Relaxed structures from a DFT study of these cases, among others:
- gaseous AlFCl2
- the reaction AlCl* + F* + HCl(g) → AlCl2* + HF(g) at a top Al atom (originally bonded to 3 F and 3 O) on fluorinated α-Al2O3(0001), with 10.2 F per nm²
- the reaction AlCl2* + F* → Al vacancy + AlFCl2(g) at a top Al atom (originally bonded to 3 F and 3 O) on fluorinated α-Al2O3(0001), with 10.2 F per nm²
- the reaction Al* + 3 F* → Al vacancy + AlF3(g) at a top Al atom (originally bonded to 3 F and 3 O) on fluorinated α-Al2O3(0001), with 10.2 F per nm²
- the reaction Al* + 3 F* + 2 HCl(g) → Al vacancy + AlFCl2(g) + 2 HF(g) at a top Al atom (originally bonded to 3 F and 3 O) on fluorinated α-Al2O3(0001), with 10.2 F per nm²
- the reaction AlCl* + F* + SiCl4(g) → AlCl2* + SiFCl3(g) at a top Al atom (originally bonded to 3 F and 3 O) on fluorinated α-Al2O3(0001), with 10.2 F per nm²
- the reaction Al* + 3 F* + 2 SiCl4(g) → Al vacancy + AlFCl2(g) + 2 SiFCl3(g) at a top Al atom (originally bonded to 3 F and 3 O) on fluorinated α-Al2O3(0001), with 10.2 F per nm²
- a top Al atom (originally bonded to 3 F and 3 O) carrying 1 Cl (the surface has 1 F fewer) on fluorinated α-Al2O3(0001), with 10.2 F per nm²

They can include metastable forms and reference structures, such as a clean host or a free molecule. Learned potentials proposed many of the starting structures, and made any amorphous part.

A slab (Al56Cl2F26O70), relaxed in r2SCAN+rVV10 with the first 42 atoms held:
154
Lattice="12.5758 0 0 -6.2879 10.891 0 0 0 30" pbc="T T F"
F 8.126 1.446 6.001
F 3.639 3.002 6.001
F -0.848 4.56 6
F 7.23 6.113 6.001
F 2.74 7.672 6
F -1.755 9.225 6
F 6.331 10.783 6
Al 0.031 0.167 7.603
Al 8.114 1.724 7.604
Al 3.624 3.28 7.603
Al -0.867 4.836 7.604
Al 7.217 6.391 7.604
Al 2.726 7.947 7.604
Al -1.766 9.503 7.603
F 8.436 0.029 8.319
F 3.944 1.584 8.319
F -0.547 3.14 8.318
F 7.538 4.697 8.318
F 3.046 6.253 8.318
F -1.445 7.808 8.318
F 6.639 9.364 8.318
O 11.106 0.622 8.385
O 1.325 1.072 8.357
O 6.614 2.178 8.385
O 9.409 2.628 8.357
O 2.123 3.734 8.385
O 4.918 4.184 8.357
O -2.368 5.29 8.385
O 0.427 5.74 8.357
O 5.716 6.846 8.385
O -4.065 7.295 8.357
O 1.225 8.402 8.385
O 4.02 8.852 8.357
O -3.267 9.957 8.384
O -0.472 10.407 8.357
Al 5.508 1.033 9.221
Al 1.017 2.589 9.221
Al 9.102 4.145 9.221
Al 4.61 5.701 9.221
Al 0.118 7.257 9.221
Al -4.372 8.813 9.221
Al 3.712 10.369 9.221
Al 2.662 0.47 9.545
Al 10.747 2.024 9.54
Al 6.252 3.579 9.548
Al 1.765 5.136 9.544
Al -2.726 6.694 9.538
Al 5.357 8.25 9.54
Al 0.866 9.806 9.543
O 4.285 0.116 10.475
O 6.811 0.529 10.492
O 9.609 0.899 10.463
O -0.202 1.666 10.464
O 2.326 2.079 10.499
O 5.114 2.456 10.482
O 7.879 3.22 10.469
O 10.406 3.636 10.484
O 0.629 4.009 10.466
O 3.394 4.774 10.477
O 5.913 5.191 10.49
O 8.714 5.567 10.46
O -1.1 6.332 10.464
O 1.424 6.748 10.484
O 4.22 7.123 10.462
O 6.985 7.891 10.462
O -3.066 8.306 10.483
O -0.272 8.679 10.463
O 2.491 9.446 10.465
O 5.016 9.861 10.484
O -4.764 10.235 10.464
Al 0.013 0.01 11.293
Al 8.103 1.564 11.299
Al 3.606 3.123 11.321
Al -0.882 4.674 11.291
Al 7.204 6.237 11.284
Al 2.711 7.789 11.29
Al -1.783 9.347 11.288
Al 5.371 1.031 11.843
Al 0.884 2.578 11.824
Al 8.973 4.139 11.812
Al 4.48 5.699 11.824
Al -0.016 7.252 11.814
Al -4.51 8.814 11.817
Al 3.576 10.366 11.817
O 8.349 0.143 12.646
O 11.146 0.515 12.621
O 1.097 0.922 12.646
O 9.181 2.484 12.639
O -0.629 3.246 12.649
O 2.17 3.624 12.63
O 7.468 4.823 12.632
O -2.319 5.177 12.621
O 0.202 5.594 12.64
O 2.965 6.368 12.64
O 5.764 6.75 12.615
O 8.289 7.158 12.638
O -1.53 7.909 12.643
O 1.27 8.292 12.618
O 3.793 8.711 12.641
O 6.553 9.476 12.645
O -3.224 9.849 12.623
O -0.699 10.255 12.646
O 3.883 1.701 12.719
O 6.646 2.077 12.654
O 4.7 4.036 12.681
Al 2.727 0.557 13.611
Al 10.796 2.124 13.571
Al 6.352 3.717 13.56
Al 1.822 5.25 13.563
Al -2.663 6.779 13.574
Al 5.415 8.355 13.576
Al 0.935 9.894 13.562
Al 12.45 0.008 13.884
Al 7.938 1.554 13.907
Al 3.436 3.116 13.938
Al -1.013 4.668 13.885
Al 7.079 6.261 13.872
Al 2.576 7.784 13.884
Al -1.929 9.312 13.87
O 6.859 0.381 14.735
O 2.298 1.965 14.724
O 7.686 3.101 14.733
O 10.454 3.533 14.73
O 3.139 4.674 14.743
O 5.973 5.129 14.706
O 1.455 6.653 14.716
O -3.032 8.178 14.724
O 5.052 9.759 14.727
F 9.513 1.013 14.804
O -0.458 1.513 14.761
F 0.534 4.123 14.81
F 8.64 5.689 14.788
O -1.325 6.182 14.754
F 4.144 7.243 14.792
O 6.762 7.763 14.754
F -0.36 8.773 14.803
O 2.271 9.294 14.753
F -4.848 10.345 14.8
O -2.238 10.796 14.779
Al 0.818 2.426 15.524
Al 8.962 4.001 15.508
Al 4.462 5.545 15.497
Al -0.037 7.084 15.522
Al -4.517 8.655 15.517
Al 3.553 10.208 15.513
Al 5.412 0.474 15.735
Cl 4.983 2.66 15.713
F 0.816 2.687 17.13
F 8.918 4.268 17.113
F 4.455 5.81 17.103
F -0.038 7.281 17.135
F -4.531 8.927 17.121
F 3.539 10.472 17.118
Cl -0.708 10.663 17.669

A slab (Al56Cl2F26O70), relaxed in r2SCAN+rVV10 with the first 42 atoms held:
154
Lattice="12.5758 0 0 -6.2879 10.891 0 0 0 30" pbc="T T F"
F 8.126 1.446 6.001
F 3.639 3.002 6.001
F -0.848 4.56 6
F 7.23 6.113 6.001
F 2.74 7.672 6
F -1.755 9.225 6
F 6.331 10.783 6
Al 0.031 0.167 7.603
Al 8.114 1.724 7.604
Al 3.624 3.28 7.603
Al -0.867 4.836 7.604
Al 7.217 6.391 7.604
Al 2.726 7.947 7.604
Al -1.766 9.503 7.603
F 8.436 0.029 8.319
F 3.944 1.584 8.319
F -0.547 3.14 8.318
F 7.538 4.697 8.318
F 3.046 6.253 8.318
F -1.445 7.808 8.318
F 6.639 9.364 8.318
O 11.106 0.622 8.385
O 1.325 1.072 8.357
O 6.614 2.178 8.385
O 9.409 2.628 8.357
O 2.123 3.734 8.385
O 4.918 4.184 8.357
O -2.368 5.29 8.385
O 0.427 5.74 8.357
O 5.716 6.846 8.385
O -4.065 7.295 8.357
O 1.225 8.402 8.385
O 4.02 8.852 8.357
O -3.267 9.957 8.384
O -0.472 10.407 8.357
Al 5.508 1.033 9.221
Al 1.017 2.589 9.221
Al 9.102 4.145 9.221
Al 4.61 5.701 9.221
Al 0.118 7.257 9.221
Al -4.372 8.813 9.221
Al 3.712 10.369 9.221
Al 2.664 0.469 9.543
Al 10.748 2.026 9.538
Al 6.255 3.582 9.54
Al 1.764 5.139 9.542
Al -2.728 6.694 9.545
Al 5.358 8.248 9.54
Al 0.862 9.802 9.547
O 4.292 0.106 10.477
O 6.811 0.523 10.49
O 9.612 0.9 10.46
O -0.202 1.664 10.464
O 2.321 2.081 10.484
O 5.118 2.455 10.461
O 7.883 3.224 10.461
O 10.407 3.638 10.483
O 0.626 4.012 10.464
O 3.389 4.779 10.464
O 5.914 5.193 10.484
O 8.71 5.567 10.464
O -1.104 6.34 10.475
O 1.421 6.753 10.492
O 4.22 7.123 10.463
O 6.985 7.889 10.465
O -3.063 8.303 10.499
O -0.275 8.68 10.482
O 2.489 9.443 10.469
O 5.017 9.86 10.485
O -4.76 10.233 10.466
Al 0.016 0.007 11.291
Al 8.101 1.569 11.284
Al 3.609 3.122 11.288
Al -0.885 4.68 11.288
Al 7.199 6.233 11.294
Al 2.714 7.788 11.298
Al -1.784 9.347 11.321
Al 5.378 1.031 11.824
Al 0.882 2.584 11.814
Al 8.964 4.146 11.817
Al 4.475 5.699 11.816
Al -0.018 7.254 11.843
Al -4.505 8.802 11.825
Al 3.584 10.363 11.813
O 8.366 0.156 12.633
O 11.154 0.51 12.622
O 1.1 0.926 12.64
O 3.862 1.701 12.637
O 6.664 2.081 12.613
O 9.187 2.49 12.638
O -0.631 3.241 12.644
O 2.167 3.625 12.618
O 4.691 4.044 12.638
O 7.451 4.808 12.645
O -2.326 5.181 12.622
O 0.199 5.587 12.647
O 2.96 6.366 12.644
O 5.757 6.739 12.621
O 8.284 7.146 12.647
O 3.791 8.708 12.639
O 6.558 9.47 12.649
O -3.218 9.848 12.631
O -1.505 7.924 12.721
O 1.256 8.301 12.655
O -0.689 10.258 12.681
Al 2.721 0.582 13.565
Al 10.81 2.111 13.575
Al 6.312 3.687 13.575
Al 1.835 5.227 13.561
Al -2.663 6.781 13.611
Al 5.407 8.347 13.572
Al 0.962 9.941 13.56
Al 12.461 0.001 13.884
Al 7.975 1.591 13.873
Al 3.474 3.116 13.882
Al -1.032 4.642 13.87
Al 7.061 6.231 13.885
Al 2.55 7.778 13.904
Al -1.952 9.341 13.939
O 4.045 0.009 14.743
O 6.866 0.46 14.707
O 2.354 1.986 14.717
O 10.44 3.509 14.724
O 5.951 5.092 14.726
O 1.476 6.604 14.735
O -3.09 8.19 14.725
O 2.294 9.324 14.734
O 5.065 9.757 14.731
F 9.537 1.019 14.789
O -0.426 1.515 14.755
F 5.046 2.576 14.773
O 7.659 3.094 14.753
F 0.535 4.111 14.811
O 3.172 4.626 14.752
F 8.625 5.677 14.802
O -1.344 6.125 14.78
F 4.127 7.238 14.797
O 6.73 7.737 14.762
F -4.852 10.349 14.807
Al 5.362 0.881 15.518
Al 0.862 2.418 15.523
Al 8.954 3.985 15.517
Al 4.453 5.542 15.512
Al -4.57 8.653 15.523
Al 3.572 10.222 15.51
Al 0.022 6.704 15.715
Cl -0.408 8.877 15.728
F 0.858 2.631 17.134
F 8.937 4.252 17.121
F 4.437 5.829 17.113
F -4.571 8.927 17.128
F 3.526 10.483 17.115
F 0.154 6.147 17.242
Cl 5.346 1.243 17.548

A slab (Al56Cl2F26O70), relaxed in r2SCAN+rVV10 with the first 42 atoms held:
154
Lattice="12.5758 0 0 -6.2879 10.891 0 0 0 30" pbc="T T F"
F 8.126 1.446 6.001
F 3.639 3.002 6.001
F -0.848 4.56 6
F 7.23 6.113 6.001
F 2.74 7.672 6
F -1.755 9.225 6
F 6.331 10.783 6
Al 0.031 0.167 7.603
Al 8.114 1.724 7.604
Al 3.624 3.28 7.603
Al -0.867 4.836 7.604
Al 7.217 6.391 7.604
Al 2.726 7.947 7.604
Al -1.766 9.503 7.603
F 8.436 0.029 8.319
F 3.944 1.584 8.319
F -0.547 3.14 8.318
F 7.538 4.697 8.318
F 3.046 6.253 8.318
F -1.445 7.808 8.318
F 6.639 9.364 8.318
O 11.106 0.622 8.385
O 1.325 1.072 8.357
O 6.614 2.178 8.385
O 9.409 2.628 8.357
O 2.123 3.734 8.385
O 4.918 4.184 8.357
O -2.368 5.29 8.385
O 0.427 5.74 8.357
O 5.716 6.846 8.385
O -4.065 7.295 8.357
O 1.225 8.402 8.385
O 4.02 8.852 8.357
O -3.267 9.957 8.384
O -0.472 10.407 8.357
Al 5.508 1.033 9.221
Al 1.017 2.589 9.221
Al 9.102 4.145 9.221
Al 4.61 5.701 9.221
Al 0.118 7.257 9.221
Al -4.372 8.813 9.221
Al 3.712 10.369 9.221
Al 2.668 0.476 9.544
Al 10.751 2.029 9.536
Al 6.245 3.58 9.549
Al 1.77 5.135 9.545
Al -2.729 6.694 9.538
Al 5.359 8.247 9.54
Al 0.868 9.807 9.537
O 4.298 0.107 10.471
O 6.817 0.517 10.487
O 9.612 0.906 10.471
O -0.206 1.67 10.459
O 2.323 2.083 10.491
O 5.119 2.45 10.481
O 7.876 3.231 10.463
O 10.408 3.648 10.486
O 0.63 4.012 10.47
O 3.387 4.78 10.464
O 5.92 5.194 10.479
O 8.712 5.572 10.478
O -1.11 6.337 10.463
O 1.422 6.755 10.482
O 4.223 7.124 10.465
O 6.992 7.886 10.469
O -3.065 8.302 10.488
O -0.267 8.686 10.471
O 2.497 9.442 10.465
O 5.019 9.863 10.483
O -4.753 10.237 10.465
Al 0.029 0.016 11.284
Al 8.079 1.573 11.285
Al 3.603 3.123 11.342
Al -0.878 4.683 11.285
Al 7.185 6.23 11.304
Al 2.716 7.777 11.296
Al -1.783 9.351 11.286
Al 0.906 2.599 11.833
Al 8.947 4.177 11.811
Al 4.462 5.687 11.825
Al 0.003 7.252 11.805
Al -4.489 8.801 11.82
Al 3.591 10.35 11.795
Al 5.365 1.047 11.857
O 11.181 0.496 12.615
O 1.069 0.955 12.648
O 6.693 2.038 12.648
O 9.182 2.526 12.608
O 2.191 3.609 12.65
O 4.698 4.056 12.621
O 0.195 5.609 12.61
O 5.769 6.732 12.613
O -1.497 7.927 12.643
O 1.285 8.3 12.621
O 3.801 8.705 12.64
O 6.569 9.466 12.618
O -3.192 9.848 12.614
O 8.39 0.14 12.651
O 3.85 1.666 12.672
O -0.632 3.225 12.654
O 7.458 4.803 12.694
O -2.332 5.155 12.69
O 2.956 6.36 12.66
O 8.313 7.134 12.662
O -0.675 10.285 12.702
Al 10.756 2.076 13.415
Al 0.958 9.884 13.53
Al 2.662 0.544 13.589
Al 6.246 3.652 13.64
Al 1.821 5.202 13.649
Al -2.625 6.818 13.57
Al 5.44 8.332 13.553
Al 8.048 1.583 13.891
Al -0.917 4.681 13.884
Al 7.071 6.239 13.897
Al 2.601 7.781 13.891
Al -1.88 9.337 13.879
Al 6.222 10.841 13.893
Al 3.498 3.087 13.977
F 6.998 0.388 14.705
F 5.079 2.727 14.723
F 0.595 4.285 14.704
O 1.475 6.695 14.74
O 6.788 7.778 14.716
O -3.005 8.226 14.716
O 5.054 9.722 14.693
F -2.246 10.809 14.73
O 9.651 1.177 14.799
O 2.432 1.936 14.794
O 7.648 3.078 14.76
O 10.556 3.482 14.785
O 3.192 4.657 14.775
O 5.987 5.131 14.765
O -1.325 6.191 14.763
F 4.153 7.244 14.805
F -0.33 8.83 14.813
O 2.28 9.325 14.768
O -4.83 10.502 14.851
O -0.41 1.406 14.989
F 8.635 5.626 15.014
Al 3.572 10.342 15.331
Al 8.945 3.948 15.416
Al 4.475 5.551 15.524
Al -0.03 7.107 15.512
Al -4.533 8.791 15.46
Al 1.237 1.305 15.879
Al 10.866 2.11 16.12
F 9.409 3.132 16.879
F 4.47 5.845 17.132
F -0.066 7.346 17.127
F -4.537 8.655 17.093
Cl 10.303 0.167 17.376
F 1.635 0.701 17.352
Cl -0.166 2.981 17.369

A slab (Al56Cl2F26O70), relaxed in r2SCAN+rVV10 with the first 42 atoms held:
154
Lattice="12.5758 0 0 -6.2879 10.891 0 0 0 30" pbc="T T F"
F 8.126 1.446 6.001
F 3.639 3.002 6.001
F -0.848 4.56 6
F 7.23 6.113 6.001
F 2.74 7.672 6
F -1.755 9.225 6
F 6.331 10.783 6
Al 0.031 0.167 7.603
Al 8.114 1.724 7.604
Al 3.624 3.28 7.603
Al -0.867 4.836 7.604
Al 7.217 6.391 7.604
Al 2.726 7.947 7.604
Al -1.766 9.503 7.603
F 8.436 0.029 8.319
F 3.944 1.584 8.319
F -0.547 3.14 8.318
F 7.538 4.697 8.318
F 3.046 6.253 8.318
F -1.445 7.808 8.318
F 6.639 9.364 8.318
O 11.106 0.622 8.385
O 1.325 1.072 8.357
O 6.614 2.178 8.385
O 9.409 2.628 8.357
O 2.123 3.734 8.385
O 4.918 4.184 8.357
O -2.368 5.29 8.385
O 0.427 5.74 8.357
O 5.716 6.846 8.385
O -4.065 7.295 8.357
O 1.225 8.402 8.385
O 4.02 8.852 8.357
O -3.267 9.957 8.384
O -0.472 10.407 8.357
Al 5.508 1.033 9.221
Al 1.017 2.589 9.221
Al 9.102 4.145 9.221
Al 4.61 5.701 9.221
Al 0.118 7.257 9.221
Al -4.372 8.813 9.221
Al 3.712 10.369 9.221
Al 2.67 0.477 9.544
Al 10.749 2.029 9.536
Al 1.77 5.134 9.545
Al -2.728 6.694 9.539
Al 5.359 8.246 9.538
Al 0.867 9.808 9.539
Al 6.246 3.58 9.552
O 4.298 0.11 10.473
O 6.817 0.518 10.491
O 9.609 0.905 10.468
O -0.207 1.674 10.454
O 2.325 2.086 10.49
O 5.12 2.451 10.486
O 7.878 3.228 10.468
O 10.408 3.648 10.489
O 0.63 4.013 10.472
O 3.386 4.779 10.466
O 5.92 5.193 10.478
O 8.714 5.57 10.479
O -1.111 6.336 10.468
O 1.42 6.754 10.485
O 4.221 7.122 10.465
O 6.993 7.884 10.464
O -3.063 8.303 10.488
O -0.268 8.686 10.473
O 2.495 9.441 10.466
O 5.019 9.858 10.474
O -4.752 10.235 10.458
Al 0.027 0.016 11.266
Al 8.082 1.571 11.292
Al 3.602 3.124 11.344
Al -0.877 4.682 11.29
Al 7.187 6.229 11.299
Al 2.714 7.775 11.296
Al -1.784 9.355 11.289
Al 0.907 2.6 11.832
Al 8.95 4.173 11.816
Al 4.46 5.687 11.824
Al 0 7.255 11.81
Al -4.484 8.802 11.815
Al 3.588 10.346 11.789
Al 5.366 1.052 11.863
O 11.179 0.483 12.586
O 1.074 0.949 12.626
O 9.198 2.523 12.622
O 4.697 4.058 12.624
O 0.193 5.611 12.62
O 5.766 6.732 12.61
O -1.499 7.93 12.648
O 1.282 8.304 12.627
O 3.796 8.701 12.637
O 6.569 9.457 12.601
O -3.192 9.853 12.613
O 8.395 0.142 12.658
O 3.848 1.671 12.682
O 6.699 2.043 12.659
O -0.633 3.233 12.658
O 2.187 3.614 12.652
O 7.457 4.804 12.689
O -2.335 5.153 12.703
O 2.953 6.36 12.662
O 8.311 7.139 12.655
O -0.674 10.291 12.708
Al 10.785 2.053 13.418
Al 5.438 8.329 13.542
Al 0.96 9.893 13.535
Al 2.65 0.551 13.605
Al 6.252 3.658 13.643
Al -2.635 6.824 13.579
Al 1.817 5.204 13.654
Al 8.062 1.596 13.903
Al -0.923 4.686 13.893
Al 7.071 6.249 13.888
Al 2.598 7.782 13.893
Al -1.884 9.348 13.88
Al 6.234 10.822 13.856
Al 3.498 3.091 13.979
F 7.006 0.399 14.711
F 5.081 2.735 14.729
F 0.584 4.285 14.73
O 1.471 6.697 14.744
O 6.786 7.787 14.709
O -3.01 8.24 14.717
O 5.057 9.721 14.67
F -2.253 10.821 14.733
O 9.648 1.175 14.828
O -0.434 1.417 14.846
O 2.405 1.96 14.794
O 7.671 3.098 14.768
O 10.558 3.484 14.839
O 3.192 4.662 14.778
O 5.994 5.139 14.765
O -1.331 6.197 14.773
F 4.151 7.244 14.808
F -0.332 8.84 14.819
O 2.283 9.326 14.777
O -4.842 10.514 14.843
F 8.638 5.676 14.958
Al 3.586 10.338 15.325
Al 8.944 4.012 15.432
Al 4.479 5.553 15.523
Al -0.034 7.118 15.512
Al -4.541 8.811 15.454
Al 1.16 1.404 15.873
Al 10.95 2.088 16.08
F -0.146 2.581 16.869
F 4.479 5.833 17.135
F -0.066 7.349 17.129
F -4.537 8.665 17.088
F 1.581 0.778 17.332
Cl 10.478 0.146 17.353
Cl 9.432 3.395 17.451

A slab (Al56Cl2F26O70), relaxed in r2SCAN+rVV10 with the first 42 atoms held:
154
Lattice="12.5758 0 0 -6.2879 10.891 0 0 0 30" pbc="T T F"
F 8.126 1.446 6.001
F 3.639 3.002 6.001
F -0.848 4.56 6
F 7.23 6.113 6.001
F 2.74 7.672 6
F -1.755 9.225 6
F 6.331 10.783 6
Al 0.031 0.167 7.603
Al 8.114 1.724 7.604
Al 3.624 3.28 7.603
Al -0.867 4.836 7.604
Al 7.217 6.391 7.604
Al 2.726 7.947 7.604
Al -1.766 9.503 7.603
F 8.436 0.029 8.319
F 3.944 1.584 8.319
F -0.547 3.14 8.318
F 7.538 4.697 8.318
F 3.046 6.253 8.318
F -1.445 7.808 8.318
F 6.639 9.364 8.318
O 11.106 0.622 8.385
O 1.325 1.072 8.357
O 6.614 2.178 8.385
O 9.409 2.628 8.357
O 2.123 3.734 8.385
O 4.918 4.184 8.357
O -2.368 5.29 8.385
O 0.427 5.74 8.357
O 5.716 6.846 8.385
O -4.065 7.295 8.357
O 1.225 8.402 8.385
O 4.02 8.852 8.357
O -3.267 9.957 8.384
O -0.472 10.407 8.357
Al 5.508 1.033 9.221
Al 1.017 2.589 9.221
Al 9.102 4.145 9.221
Al 4.61 5.701 9.221
Al 0.118 7.257 9.221
Al -4.372 8.813 9.221
Al 3.712 10.369 9.221
Al 2.673 0.477 9.539
Al 10.747 2.033 9.535
Al 6.252 3.583 9.55
Al 1.765 5.134 9.549
Al -2.728 6.692 9.541
Al 5.359 8.243 9.536
Al 0.866 9.806 9.54
O 4.299 0.108 10.474
O 6.817 0.521 10.498
O 9.611 0.903 10.467
O -0.202 1.673 10.458
O 2.326 2.084 10.491
O 5.127 2.452 10.482
O 7.88 3.226 10.464
O 10.412 3.642 10.485
O 0.625 4.012 10.481
O 3.386 4.777 10.466
O 5.916 5.197 10.475
O 8.715 5.571 10.474
O -1.109 6.338 10.47
O 1.418 6.75 10.483
O 4.22 7.122 10.465
O 6.988 7.89 10.459
O -3.063 8.31 10.485
O -0.269 8.686 10.475
O 2.494 9.44 10.464
O 5.019 9.857 10.476
O -4.751 10.241 10.462
Al 0.024 0.017 11.252
Al 8.09 1.576 11.301
Al 3.611 3.127 11.329
Al -0.892 4.686 11.315
Al 7.188 6.228 11.302
Al 2.709 7.77 11.291
Al -1.78 9.35 11.289
Al 0.902 2.611 11.829
Al 8.948 4.18 11.823
Al 4.468 5.688 11.828
Al -0.016 7.242 11.822
Al -4.485 8.797 11.806
Al 3.582 10.344 11.787
Al 5.392 1.054 11.855
O 11.182 0.493 12.579
O 9.193 2.526 12.619
O 4.703 4.056 12.63
O 0.198 5.601 12.634
O 5.77 6.737 12.616
O 8.303 7.159 12.631
O 1.274 8.296 12.62
O 3.794 8.7 12.634
O 6.578 9.464 12.613
O -3.203 9.856 12.62
O 8.394 0.142 12.651
O 1.082 0.958 12.651
O 3.873 1.676 12.663
O 6.709 2.049 12.673
O -0.633 3.224 12.677
O 2.193 3.602 12.659
O 7.438 4.805 12.652
O -2.304 5.144 12.671
O 2.952 6.352 12.659
O -1.521 7.919 12.662
O -0.679 10.286 12.708
Al 10.759 2.073 13.411
Al 2.702 0.561 13.538
Al 5.438 8.314 13.542
Al 0.96 9.895 13.521
Al -2.673 6.784 13.622
Al 6.3 3.673 13.672
Al 1.807 5.193 13.657
Al 6.198 10.82 13.825
Al 8.062 1.624 13.929
Al 3.554 3.124 13.945
Al -0.957 4.668 13.936
Al 7.109 6.248 13.896
Al 2.588 7.762 13.879
Al -1.885 9.322 13.882
F 7.013 0.396 14.71
F 5.107 2.74 14.731
F 0.581 4.257 14.746
F 8.706 5.702 14.684
O 1.475 6.681 14.747
O 6.793 7.796 14.727
O -3.03 8.256 14.742
O 5.056 9.72 14.657
F -2.266 10.809 14.724
O 9.655 1.118 14.786
O -0.471 1.458 14.842
O 2.494 1.953 14.787
O 7.719 3.123 14.805
O 3.2 4.662 14.777
O 6.001 5.155 14.762
O -1.318 6.207 14.779
F 4.155 7.251 14.801
F -0.344 8.837 14.828
O 2.255 9.295 14.761
O 10.536 3.501 14.918
O -4.888 10.585 14.919
Al 3.559 10.283 15.302
Al 4.489 5.557 15.525
Al -0.025 7.119 15.516
Al -4.55 8.816 15.472
Al 1.144 1.395 15.64
Al 8.888 4.027 15.751
Al 10.796 1.994 16.049
F 9.538 2.752 16.981
F 8.521 5.03 17.009
F 4.42 5.841 17.134
F -0.024 7.36 17.133
F -4.569 9.026 17.107
Cl 4.109 10.865 17.336
Cl 0.259 2.27 17.435

A slab (Al56Cl2F26O70), relaxed in r2SCAN+rVV10 with the first 42 atoms held:
154
Lattice="12.5758 0 0 -6.2879 10.891 0 0 0 30" pbc="T T F"
F 8.126 1.446 6.001
F 3.639 3.002 6.001
F -0.848 4.56 6
F 7.23 6.113 6.001
F 2.74 7.672 6
F -1.755 9.225 6
F 6.331 10.783 6
Al 0.031 0.167 7.603
Al 8.114 1.724 7.604
Al 3.624 3.28 7.603
Al -0.867 4.836 7.604
Al 7.217 6.391 7.604
Al 2.726 7.947 7.604
Al -1.766 9.503 7.603
F 8.436 0.029 8.319
F 3.944 1.584 8.319
F -0.547 3.14 8.318
F 7.538 4.697 8.318
F 3.046 6.253 8.318
F -1.445 7.808 8.318
F 6.639 9.364 8.318
O 11.106 0.622 8.385
O 1.325 1.072 8.357
O 6.614 2.178 8.385
O 9.409 2.628 8.357
O 2.123 3.734 8.385
O 4.918 4.184 8.357
O -2.368 5.29 8.385
O 0.427 5.74 8.357
O 5.716 6.846 8.385
O -4.065 7.295 8.357
O 1.225 8.402 8.385
O 4.02 8.852 8.357
O -3.267 9.957 8.384
O -0.472 10.407 8.357
Al 5.508 1.033 9.221
Al 1.017 2.589 9.221
Al 9.102 4.145 9.221
Al 4.61 5.701 9.221
Al 0.118 7.257 9.221
Al -4.372 8.813 9.221
Al 3.712 10.369 9.221
Al 2.674 0.478 9.539
Al 10.747 2.034 9.536
Al -2.726 6.692 9.54
Al 5.358 8.243 9.535
Al 0.867 9.806 9.54
Al 6.251 3.583 9.55
Al 1.763 5.133 9.554
O 4.3 0.108 10.472
O 6.817 0.522 10.495
O 9.611 0.903 10.467
O -0.204 1.674 10.46
O 2.325 2.084 10.49
O 5.125 2.452 10.481
O 7.88 3.225 10.462
O 10.413 3.644 10.489
O 0.621 4.011 10.488
O 3.383 4.777 10.467
O 5.915 5.196 10.472
O 8.717 5.57 10.473
O -1.109 6.338 10.474
O 1.418 6.751 10.488
O 4.219 7.122 10.465
O 6.989 7.89 10.455
O -3.06 8.31 10.483
O -0.266 8.685 10.476
O 2.494 9.439 10.463
O 5.019 9.856 10.474
O -4.749 10.241 10.458
Al 0.025 0.015 11.247
Al 8.089 1.574 11.298
Al 3.608 3.125 11.329
Al -0.895 4.689 11.329
Al 7.188 6.228 11.295
Al 2.71 7.771 11.296
Al -1.776 9.349 11.288
Al 0.895 2.612 11.835
Al 8.947 4.178 11.822
Al 4.464 5.688 11.827
Al -0.009 7.24 11.826
Al -4.48 8.796 11.801
Al 3.58 10.345 11.785
Al 5.391 1.053 11.853
O 8.39 0.142 12.647
O 11.183 0.488 12.578
O 1.083 0.955 12.645
O 9.193 2.53 12.618
O 4.699 4.056 12.626
O 7.434 4.806 12.644
O 0.197 5.599 12.644
O 5.769 6.737 12.608
O 8.306 7.159 12.623
O 1.279 8.3 12.631
O 3.796 8.702 12.635
O 6.582 9.462 12.602
O -3.197 9.854 12.616
O 3.871 1.676 12.66
O 6.705 2.051 12.668
O -0.642 3.221 12.702
O 2.187 3.602 12.663
O -2.304 5.135 12.682
O 2.953 6.355 12.663
O -1.515 7.919 12.662
O -0.676 10.288 12.707
Al 10.752 2.059 13.422
Al 2.704 0.558 13.535
Al 5.444 8.312 13.531
Al 0.964 9.899 13.53
Al -2.666 6.786 13.614
Al 6.289 3.675 13.662
Al 1.801 5.196 13.661
Al 6.209 10.819 13.814
Al 8.055 1.633 13.922
Al 3.544 3.122 13.948
Al 7.106 6.246 13.883
Al 2.596 7.769 13.889
Al -1.879 9.323 13.88
Al -0.969 4.652 13.97
O 5.076 9.711 14.646
F 7.013 0.401 14.71
F 5.102 2.741 14.728
F 8.714 5.702 14.654
O 6.799 7.79 14.717
O -3.022 8.254 14.739
F -2.26 10.809 14.722
O 9.642 1.13 14.756
O -0.464 1.455 14.842
O 2.49 1.945 14.786
O 7.709 3.133 14.793
F 0.578 4.26 14.765
O 3.196 4.661 14.777
O 5.998 5.157 14.753
O -1.318 6.207 14.787
O 1.479 6.687 14.753
F 4.16 7.25 14.804
F -0.331 8.843 14.822
O 2.282 9.311 14.78
O -4.874 10.568 14.896
O 10.512 3.493 15.005
Al 3.599 10.309 15.284
Al 4.488 5.553 15.524
Al -0.022 7.12 15.519
Al -4.546 8.806 15.465
Al 1.158 1.354 15.649
Al 8.848 4.08 15.734
Al 10.8 1.899 16.081
F 10.527 0.12 16.762
F 8.38 5.122 16.936
F 4.414 5.824 17.136
F -0.023 7.384 17.133
F -4.575 9.028 17.098
Cl 0.308 2.009 17.515
Cl 9.431 2.64 17.581
